Relaxed structures from a DFT study of randomly placed interstitial H atoms in Ru (P63/mmc); 6.2 per 100 lattice sites

They can include metastable forms, forms that only their symmetry keeps from distorting, and reference structures, such as a clean host or a free molecule. Many lattices were held, and may come from another functional. Learned potentials proposed many of the starting structures, and made any amorphous part.

A periodic cell (12 H and 192 Ru atoms), relaxed in PBEsol with the lattice free:
204
Lattice="5.3925 -9.3392 -8.4971 10.7849 0.0005 8.4967 -5.3933 -9.3398 8.4972" pbc="T T T"
Ru 5.382 -10.901 -5.314
Ru 4.032 -8.571 -5.31
Ru 6.707 -8.587 -5.284
Ru 2.689 -12.447 -3.189
Ru 5.39 -12.429 -3.216
Ru 4.037 -10.137 -3.192
Ru 6.736 -10.126 -3.18
Ru 9.444 -10.133 -3.185
Ru 2.655 -7.798 -3.214
Ru 5.413 -7.798 -3.202
Ru 8.067 -7.806 -3.211
Ru 4.038 -5.409 -3.206
H 4.04 -6.997 -2.126
H 9.44 -7.007 -2.122
Ru 2.69 -15.566 -1.076
Ru 1.346 -13.227 -1.071
Ru 2.686 -10.905 -1.064
Ru 5.39 -10.926 -1.081
Ru 8.1 -10.905 -1.064
Ru 10.784 -10.893 -1.062
Ru 1.334 -8.563 -1.058
Ru 4.003 -8.584 -1.062
Ru 6.774 -8.555 -1.076
Ru 12.144 -8.563 -1.056
Ru 4.042 -3.877 -1.056
Ru 4.015 -13.214 -1.043
Ru 6.769 -13.218 -1.041
Ru 9.44 -8.593 -1.038
Ru 2.668 -6.214 -1.032
Ru 5.41 -6.202 -1.034
Ru 8.06 -6.246 -1.015
Ru 1.377 -3.876 -1.032
H 5.399 -9.344 -0.004
Ru -0.041 -17.135 1.033
Ru 2.727 -17.107 1.013
Ru 1.343 -14.754 1.033
Ru 10.785 -12.419 1.043
Ru 1.316 -0.808 1.033
Ru 4.045 -14.787 1.051
Ru 6.748 -14.789 1.062
Ru 2.684 -12.45 1.06
Ru 5.399 -12.458 1.066
Ru -0.001 -12.448 1.055
Ru 8.086 -12.447 1.066
Ru 1.342 -10.114 1.055
Ru 4.014 -10.132 1.086
Ru 6.776 -10.134 1.084
Ru 9.44 -10.122 1.072
Ru 12.133 -10.12 1.062
Ru 14.826 -10.115 1.061
Ru -0.005 -7.79 1.069
Ru 2.681 -7.779 1.072
Ru 5.39 -7.754 1.094
Ru 8.092 -7.785 1.083
Ru 10.79 -7.788 1.071
Ru 13.482 -7.785 1.063
Ru 9.443 -5.461 1.065
Ru 1.348 -5.448 1.077
Ru 4.044 -5.444 1.074
Ru 6.733 -5.448 1.083
Ru -0.004 -3.108 1.066
Ru 2.696 -3.118 1.069
Ru 5.388 -3.111 1.07
H 1.349 -16.344 2.116
Ru 4.086 -17.896 3.204
Ru 5.401 -15.561 3.173
Ru 8.084 -15.571 3.188
Ru -0.034 -15.549 3.194
Ru 2.724 -15.539 3.197
Ru 4.047 -13.259 3.153
Ru -1.35 -13.22 3.175
Ru 1.333 -13.22 3.175
Ru 6.755 -13.231 3.183
Ru 9.408 -13.215 3.211
Ru 12.161 -13.213 3.208
Ru 0 -10.891 3.182
Ru 2.661 -10.874 3.165
Ru 5.428 -10.878 3.169
Ru 8.093 -10.897 3.198
Ru 10.788 -10.886 3.194
Ru 13.478 -10.898 3.184
Ru -1.35 -8.562 3.184
Ru 1.343 -8.56 3.185
Ru 6.74 -8.562 3.195
Ru 9.436 -8.565 3.191
Ru 12.127 -8.568 3.178
Ru 4.039 -8.55 3.19
Ru -0.004 -6.231 3.181
Ru 2.697 -6.228 3.184
Ru 5.393 -6.226 3.199
Ru 8.087 -6.229 3.187
Ru 10.782 -6.236 3.184
Ru 13.48 -6.224 3.177
Ru 9.435 -3.952 3.183
Ru -1.356 -3.892 3.179
Ru 1.352 -3.89 3.183
Ru 4.043 -3.892 3.19
Ru 6.721 -3.899 3.191
Ru 2.692 -1.591 3.209
Ru 5.398 -1.562 3.191
H 4.052 -11.67 4.239
H 9.428 -2.335 4.28
Ru 5.435 -17.133 5.293
Ru 8.091 -17.122 5.31
Ru 1.316 -14.786 5.284
Ru 4.084 -14.775 5.277
Ru 6.752 -14.78 5.306
Ru 9.435 -14.789 5.316
Ru 12.137 -14.788 5.31
Ru -2.688 -12.45 5.308
Ru 5.434 -12.462 5.329
Ru -0.009 -12.445 5.303
Ru 2.663 -12.43 5.312
Ru 8.088 -12.45 5.319
Ru 10.785 -12.448 5.312
Ru -1.349 -10.116 5.306
Ru 1.34 -10.107 5.313
Ru 4.045 -10.081 5.333
Ru 6.752 -10.109 5.319
Ru 9.436 -10.117 5.314
Ru 12.133 -10.117 5.311
Ru -2.694 -7.78 5.307
Ru -0.002 -7.789 5.303
Ru 2.697 -7.781 5.307
Ru 5.391 -7.783 5.313
Ru 8.083 -7.783 5.31
Ru 10.782 -7.797 5.308
Ru -1.378 -5.464 5.285
Ru 1.377 -5.466 5.285
Ru 9.405 -5.483 5.298
Ru 12.152 -5.461 5.286
Ru 4.04 -5.449 5.314
Ru 6.741 -5.449 5.316
Ru 2.702 -3.117 5.313
Ru 5.391 -3.117 5.32
Ru 8.046 -3.13 5.336
Ru 10.822 -3.094 5.316
Ru 6.731 -0.772 5.321
H 2.703 -14.015 6.384
H 0 -4.674 6.37
H 10.779 -4.678 6.38
Ru 9.431 -17.896 7.433
Ru 8.089 -15.564 7.432
Ru 10.781 -15.561 7.425
Ru 6.751 -13.234 7.437
Ru 9.439 -13.227 7.43
Ru -2.699 -10.903 7.429
Ru -0.001 -10.897 7.425
Ru 2.689 -10.878 7.439
Ru 5.405 -10.89 7.435
Ru 8.094 -10.892 7.438
Ru 10.782 -10.894 7.433
Ru -4.047 -8.563 7.425
Ru -1.339 -8.559 7.419
Ru 1.345 -8.558 7.43
Ru 4.046 -8.552 7.433
Ru 6.743 -8.557 7.434
Ru 9.432 -8.562 7.437
Ru 2.701 -6.236 7.432
Ru 5.393 -6.23 7.432
Ru 8.08 -6.236 7.436
Ru 4.037 -3.891 7.435
Ru 6.741 -3.893 7.44
Ru 8.083 -1.556 7.438
Ru 10.782 -1.544 7.434
Ru 5.439 -15.556 7.463
Ru 1.311 -13.219 7.459
Ru 4.079 -13.207 7.463
Ru 0.002 -6.261 7.45
Ru 10.783 -6.264 7.463
Ru 9.406 -3.879 7.463
Ru 9.429 -14.779 9.55
Ru 2.661 -12.465 9.54
Ru 5.435 -12.467 9.542
Ru -1.32 -10.135 9.533
Ru 1.334 -10.113 9.55
Ru 4.046 -10.076 9.533
Ru 6.755 -10.106 9.55
Ru 4.016 -5.467 9.536
Ru 6.769 -5.464 9.538
Ru 6.748 -14.789 9.567
Ru 8.093 -12.45 9.556
Ru 9.436 -10.117 9.558
Ru 0.01 -7.782 9.557
Ru 2.7 -7.782 9.556
Ru 5.395 -7.788 9.553
Ru 8.088 -7.782 9.558
Ru 9.43 -5.454 9.561
Ru 8.089 -3.108 9.561
H 4.046 -11.673 10.579
H -2.693 -9.344 10.614
H 5.39 -4.672 10.621
Ru 6.762 -13.236 11.679
Ru 2.641 -10.865 11.683
Ru 5.448 -10.858 11.678
Ru 8.088 -10.892 11.682
Ru 1.354 -8.565 11.678
Ru 6.744 -8.558 11.683
Ru 4.05 -8.541 11.682
Ru 5.395 -6.259 11.706
Ru 8.095 -6.23 11.679
Ru 4.044 -10.077 13.831
Ru 6.749 -10.109 13.813
Ru 5.393 -7.783 13.813

A periodic cell (12 H and 192 Ru atoms), relaxed in PBEsol with the lattice free:
204
Lattice="-8.08 9.3338 -4.2516 -2.6943 4.6638 12.75 10.7816 9.3395 -0.0033" pbc="T T T"
Ru -6.738 8.559 -3.175
Ru -5.393 10.895 -3.18
Ru -2.693 10.9 -3.184
Ru -4.036 13.226 -3.19
Ru -1.345 13.218 -3.195
Ru 0.032 15.546 -3.216
Ru 2.693 15.564 -3.183
Ru 1.361 17.899 -3.193
Ru 1.351 5.448 -1.058
Ru -5.387 7.781 -1.065
Ru -2.69 7.799 -1.066
Ru 0.004 7.779 -1.055
Ru 2.698 7.776 -1.058
Ru -6.734 10.113 -1.063
Ru -4.044 10.114 -1.071
Ru -1.342 10.118 -1.062
Ru 1.342 10.113 -1.06
Ru 4.048 10.078 -1.082
Ru 6.745 10.111 -1.065
Ru -5.382 12.447 -1.069
Ru -2.69 12.447 -1.07
Ru 0.002 12.452 -1.064
Ru 2.665 12.473 -1.083
Ru 5.409 12.462 -1.084
Ru 1.355 14.779 -1.063
Ru 4.044 14.796 -1.071
Ru 2.699 17.115 -1.062
Ru -4.076 5.465 -1.04
Ru -1.309 5.468 -1.038
Ru 8.086 12.411 -1.039
Ru -1.344 14.749 -1.047
Ru 0.036 17.133 -1.042
H 4.043 11.668 -0.008
Ru -1.309 3.869 1.044
Ru 5.359 6.205 1.037
Ru -2.694 6.262 1.044
Ru 6.736 8.592 1.042
Ru -2.693 10.89 1.042
Ru 6.712 13.213 1.049
Ru 0.002 1.556 1.064
Ru 1.352 3.889 1.062
Ru 0.012 6.223 1.061
Ru 2.698 6.221 1.058
Ru 4.034 8.548 1.06
Ru -6.732 8.553 1.058
Ru -4.037 8.556 1.052
Ru -1.349 8.556 1.056
Ru 1.354 8.557 1.06
Ru -8.078 10.891 1.05
Ru -5.39 10.888 1.052
Ru 0.007 10.898 1.053
Ru 2.672 10.879 1.077
Ru 5.42 10.876 1.088
Ru 8.085 10.878 1.064
Ru -6.733 13.226 1.051
Ru -4.037 13.227 1.053
Ru -1.34 13.223 1.055
Ru 1.341 13.231 1.065
Ru 4.042 13.262 1.087
Ru -2.693 15.555 1.058
Ru 0.008 15.554 1.056
Ru 2.699 15.556 1.062
Ru 5.381 15.568 1.063
Ru -1.345 17.893 1.06
Ru 1.36 17.892 1.058
H -2.688 4.664 2.113
H 6.736 7.003 2.123
Ru -4.031 10.074 3.15
Ru -5.411 12.464 3.147
Ru 1.378 19.465 3.147
Ru 0.013 3.109 3.186
Ru 1.353 5.446 3.184
Ru 4.037 5.44 3.189
Ru -4.069 5.457 3.212
Ru -1.312 5.457 3.208
Ru 0.005 7.741 3.163
Ru -5.381 7.775 3.179
Ru -2.696 7.78 3.185
Ru 2.706 7.774 3.185
Ru 5.36 7.794 3.212
Ru -6.741 10.105 3.165
Ru -1.361 10.127 3.154
Ru 1.383 10.132 3.17
Ru 4.044 10.107 3.19
Ru 6.745 10.12 3.198
Ru 9.436 10.115 3.184
Ru -8.086 12.45 3.164
Ru 2.699 12.45 3.191
Ru 5.388 12.444 3.194
Ru 8.09 12.412 3.207
Ru -2.657 12.458 3.151
Ru 0.006 12.456 3.183
Ru -4.031 14.793 3.172
Ru -1.341 14.779 3.181
Ru 1.349 14.778 3.184
Ru 4.046 14.784 3.192
Ru -2.695 17.113 3.177
Ru 0.003 17.079 3.154
Ru 2.707 17.103 3.17
H 0.011 9.33 4.233
H -4.035 11.665 4.228
H -0.002 18.677 4.234
Ru -1.344 3.885 5.309
Ru -2.684 6.217 5.31
Ru 0.008 6.213 5.318
Ru 2.7 6.225 5.31
Ru -4.032 8.547 5.312
Ru -1.366 8.538 5.327
Ru 1.381 8.539 5.335
Ru 4.042 8.556 5.315
Ru -5.377 10.843 5.296
Ru -8.103 10.91 5.267
Ru -2.668 10.875 5.335
Ru 0.008 10.92 5.324
Ru 2.71 10.893 5.315
Ru 5.386 10.891 5.309
Ru 8.087 10.893 5.313
Ru -9.438 13.225 5.305
Ru -1.338 13.223 5.309
Ru 1.36 13.22 5.303
Ru 4.047 13.221 5.308
Ru 6.736 13.214 5.305
Ru -6.776 13.25 5.266
Ru -3.995 13.25 5.301
Ru 2.7 15.548 5.296
Ru -5.381 15.594 5.288
Ru -2.688 15.569 5.299
Ru 0.002 15.551 5.308
Ru 5.389 15.557 5.311
Ru -4.035 17.891 5.312
Ru -1.371 17.879 5.328
Ru 1.349 17.852 5.306
Ru 4.07 17.866 5.273
Ru -0.005 20.267 5.324
H -6.737 11.676 6.371
H -5.393 14.004 6.372
H 2.704 18.679 6.378
Ru -1.336 5.439 7.431
Ru 1.349 5.456 7.426
Ru -5.408 7.783 7.416
Ru -2.657 7.783 7.417
Ru 0.004 7.778 7.439
Ru 2.705 7.782 7.437
Ru -4.024 10.113 7.44
Ru -1.337 10.112 7.443
Ru 1.354 10.115 7.44
Ru 4.045 10.112 7.44
Ru 6.704 10.134 7.41
Ru -2.683 12.44 7.441
Ru 0.009 12.415 7.419
Ru 2.71 12.439 7.434
Ru 5.393 12.445 7.436
Ru 8.083 12.458 7.427
Ru 6.744 14.74 7.407
Ru -1.372 14.798 7.415
Ru 1.382 14.79 7.413
Ru 4.037 14.773 7.428
Ru -5.383 17.123 7.436
Ru -2.692 17.116 7.437
Ru -0.008 17.113 7.438
Ru -1.344 19.455 7.433
Ru 0.007 21.786 7.442
Ru -6.706 10.097 7.483
Ru -5.358 12.434 7.478
Ru -8.121 12.47 7.469
Ru -6.764 14.81 7.464
Ru -4.007 14.804 7.463
Ru 2.701 17.075 7.454
Ru 1.315 19.464 7.463
H -4.041 6.98 8.491
H 0.009 14.003 8.494
Ru 4.013 17.875 9.549
Ru -2.665 6.204 9.59
Ru -0.006 6.232 9.558
Ru -4.004 8.568 9.568
Ru -1.336 8.561 9.568
Ru 1.351 8.557 9.559
Ru -8.094 10.899 9.569
Ru -5.376 10.922 9.563
Ru -2.68 10.895 9.563
Ru 0.003 10.882 9.566
Ru 2.695 10.886 9.559
Ru 5.379 10.897 9.569
Ru -6.74 13.23 9.57
Ru -4.027 13.228 9.571
Ru -1.37 13.209 9.585
Ru 1.38 13.197 9.578
Ru 4.043 13.222 9.56
Ru 6.739 13.216 9.568
Ru 5.364 15.527 9.578
Ru -2.694 15.567 9.57
Ru -0.004 15.587 9.578
Ru 2.706 15.553 9.566
Ru -1.35 17.896 9.554
Ru 1.343 17.892 9.558
H -5.394 9.329 10.651
Ru -1.344 5.441 11.696
Ru -2.674 7.774 11.693
Ru 0.003 7.781 11.688
Ru 1.347 10.106 11.681
Ru 4.04 10.109 11.682
Ru 2.695 12.44 11.687
Ru 5.391 12.45 11.686
Ru 6.738 14.778 11.689

A periodic cell (12 H and 192 Ru atoms), relaxed in PBEsol with the lattice free:
204
Lattice="1.3417 -2.3247 12.743 -12.1382 -7.0081 0.0005 6.7345 -11.6643 -4.2579" pbc="T T T"
Ru -5.409 -17.113 -3.196
Ru -2.707 -17.118 -3.2
Ru -4.06 -14.773 -3.203
Ru -1.361 -14.768 -3.212
Ru 1.338 -14.763 -3.202
Ru -0.003 -12.443 -3.199
Ru 2.688 -12.438 -3.192
Ru 5.383 -12.44 -3.191
Ru 4.035 -10.107 -3.186
Ru -4.068 -17.932 -1.097
Ru -5.434 -15.542 -1.094
Ru -2.709 -15.518 -1.114
Ru -0.013 -15.516 -1.119
Ru -6.749 -13.23 -1.07
Ru -4.054 -13.213 -1.075
Ru -1.356 -13.211 -1.076
Ru 1.341 -13.207 -1.076
Ru 4.04 -13.213 -1.074
Ru -8.094 -10.894 -1.066
Ru -5.411 -10.897 -1.071
Ru -2.707 -10.923 -1.091
Ru 0.003 -10.892 -1.073
Ru 2.692 -10.883 -1.068
Ru 5.378 -10.885 -1.074
Ru -6.757 -8.568 -1.065
Ru -4.083 -8.579 -1.065
Ru 1.343 -8.553 -1.071
Ru 4.041 -8.55 -1.069
Ru -1.312 -8.545 -1.085
Ru 0.01 -6.226 -1.064
Ru 2.699 -6.221 -1.069
Ru 1.352 -3.883 -1.064
Ru -2.667 -6.237 -1.022
H -4.055 -16.335 -0.013
H -1.364 -16.33 -0.017
H -2.698 -9.344 -0.004
Ru -6.758 -14.777 1.049
Ru -8.093 -12.447 1.044
Ru -0.008 -12.438 1.048
Ru 2.687 -12.442 1.047
Ru 1.338 -10.113 1.044
Ru 2.696 -7.773 1.045
Ru -2.711 -17.155 1.093
Ru -5.438 -17.131 1.075
Ru -4.072 -14.74 1.077
Ru -1.353 -14.732 1.08
Ru 1.346 -14.735 1.07
Ru -5.406 -12.444 1.051
Ru -2.705 -12.449 1.055
Ru 5.382 -12.433 1.05
Ru -9.445 -10.117 1.06
Ru -6.754 -10.116 1.06
Ru -4.086 -10.132 1.086
Ru -1.325 -10.127 1.075
Ru 4.043 -10.108 1.05
Ru -10.789 -7.792 1.059
Ru -8.101 -7.791 1.053
Ru -5.416 -7.787 1.061
Ru -2.7 -7.754 1.09
Ru -0.001 -7.773 1.051
Ru -6.752 -5.452 1.058
Ru -4.046 -5.446 1.064
Ru -1.345 -5.442 1.064
Ru 1.35 -5.435 1.05
Ru -2.692 -3.102 1.062
Ru 0.006 -3.107 1.073
Ru 1.315 -8.565 3.134
Ru 2.723 -6.19 3.149
Ru -4.066 -17.888 3.184
Ru -1.364 -17.895 3.195
Ru -5.42 -15.556 3.182
Ru -2.711 -15.585 3.167
Ru -0.004 -15.554 3.186
Ru 2.657 -15.515 3.164
Ru -6.752 -13.224 3.18
Ru -4.083 -13.199 3.167
Ru -1.331 -13.195 3.17
Ru 1.338 -13.212 3.183
Ru 4.037 -13.206 3.171
Ru 6.724 -13.213 3.172
Ru -8.097 -10.898 3.18
Ru -5.407 -10.896 3.185
Ru -2.703 -10.887 3.182
Ru -0.012 -10.89 3.18
Ru 2.688 -10.916 3.155
Ru 5.387 -10.887 3.183
Ru -9.446 -8.563 3.185
Ru -6.759 -8.557 3.177
Ru -4.066 -8.562 3.185
Ru -1.353 -8.559 3.177
Ru 4.075 -8.537 3.154
Ru -8.099 -6.273 3.155
Ru -5.398 -6.262 3.156
Ru -2.687 -6.219 3.182
Ru -0.026 -6.201 3.157
Ru -4.019 -3.863 3.155
Ru -1.349 -3.884 3.182
Ru 1.349 -3.88 3.179
Ru -0.001 -1.55 3.188
H -2.71 -14.006 4.244
H 2.691 -9.331 4.238
H 1.353 -6.998 4.241
H -5.405 -4.666 4.233
Ru -4.063 -19.407 5.277
Ru -5.408 -17.108 5.307
Ru -2.715 -17.119 5.308
Ru -0.02 -17.105 5.315
Ru -6.748 -14.775 5.311
Ru -4.087 -14.793 5.327
Ru -1.332 -14.792 5.326
Ru 1.324 -14.761 5.307
Ru 4.04 -14.733 5.324
Ru -8.091 -12.448 5.309
Ru -5.415 -12.444 5.309
Ru -2.708 -12.412 5.331
Ru -0.002 -12.437 5.309
Ru 2.688 -12.449 5.308
Ru 5.373 -12.435 5.3
Ru -9.446 -10.118 5.307
Ru -6.751 -10.113 5.302
Ru -4.057 -10.127 5.302
Ru -1.356 -10.113 5.307
Ru 1.311 -10.133 5.329
Ru 4.065 -10.119 5.33
Ru -10.799 -7.791 5.316
Ru -8.099 -7.792 5.317
Ru -5.441 -7.807 5.291
Ru -2.674 -7.8 5.28
Ru -0.04 -7.787 5.33
Ru 2.723 -7.754 5.348
Ru -6.76 -5.478 5.349
Ru -4.023 -5.424 5.305
Ru -1.343 -5.435 5.301
Ru 1.352 -5.407 5.328
Ru -2.693 -3.098 5.307
Ru 0.001 -3.105 5.3
H -4.061 -7.011 6.363
Ru -4.062 -17.876 7.43
Ru -1.37 -17.886 7.428
Ru -5.409 -15.555 7.436
Ru -2.711 -15.555 7.429
Ru -0.012 -15.542 7.432
Ru 2.678 -15.54 7.426
Ru -6.752 -13.226 7.436
Ru -4.063 -13.221 7.433
Ru -1.355 -13.219 7.432
Ru 1.336 -13.214 7.434
Ru 4.035 -13.209 7.434
Ru 6.701 -13.194 7.449
Ru -8.091 -10.894 7.424
Ru -5.409 -10.894 7.425
Ru -2.709 -10.891 7.431
Ru -0.005 -10.894 7.43
Ru 2.689 -10.888 7.432
Ru 5.386 -10.884 7.432
Ru -9.444 -8.558 7.432
Ru -6.76 -8.568 7.439
Ru -4.064 -8.594 7.441
Ru -1.348 -8.564 7.434
Ru 1.346 -8.554 7.429
Ru 4.046 -8.546 7.443
Ru -2.669 -6.235 7.427
Ru 0.008 -6.216 7.427
Ru 2.702 -6.21 7.44
Ru -1.321 -3.867 7.399
Ru 1.347 -3.881 7.43
Ru -5.441 -6.216 7.462
H -2.711 -4.651 8.491
Ru -5.413 -17.108 9.546
Ru -4.061 -14.776 9.548
Ru -1.362 -14.773 9.542
Ru -2.715 -12.455 9.545
Ru -0.006 -12.442 9.549
Ru -9.419 -10.129 9.532
Ru -4.092 -10.13 9.532
Ru -1.324 -10.136 9.526
Ru 1.345 -10.105 9.545
Ru -2.735 -7.771 9.52
Ru 0.035 -7.785 9.529
Ru -0.025 -3.115 9.538
Ru -6.751 -14.78 9.555
Ru -8.096 -12.445 9.555
Ru -5.409 -12.447 9.551
Ru 2.687 -12.439 9.551
Ru -6.757 -10.119 9.556
Ru 4.039 -10.104 9.552
Ru -8.097 -7.777 9.559
Ru -5.417 -7.779 9.559
Ru 2.693 -7.771 9.555
Ru -4.093 -5.45 9.58
Ru -1.319 -5.419 9.562
Ru 1.354 -5.442 9.551
H -10.794 -9.333 10.616
H -2.706 -9.329 10.612
H -1.355 -7.003 10.622
Ru -8.096 -10.893 11.68
Ru -6.755 -8.554 11.68
Ru -9.422 -8.536 11.705
Ru -4.095 -8.544 11.707
Ru -5.408 -6.218 11.688
Ru -2.735 -6.192 11.71
Ru 0.031 -6.201 11.708
Ru -1.357 -3.871 11.695
Ru 1.345 -3.911 11.704
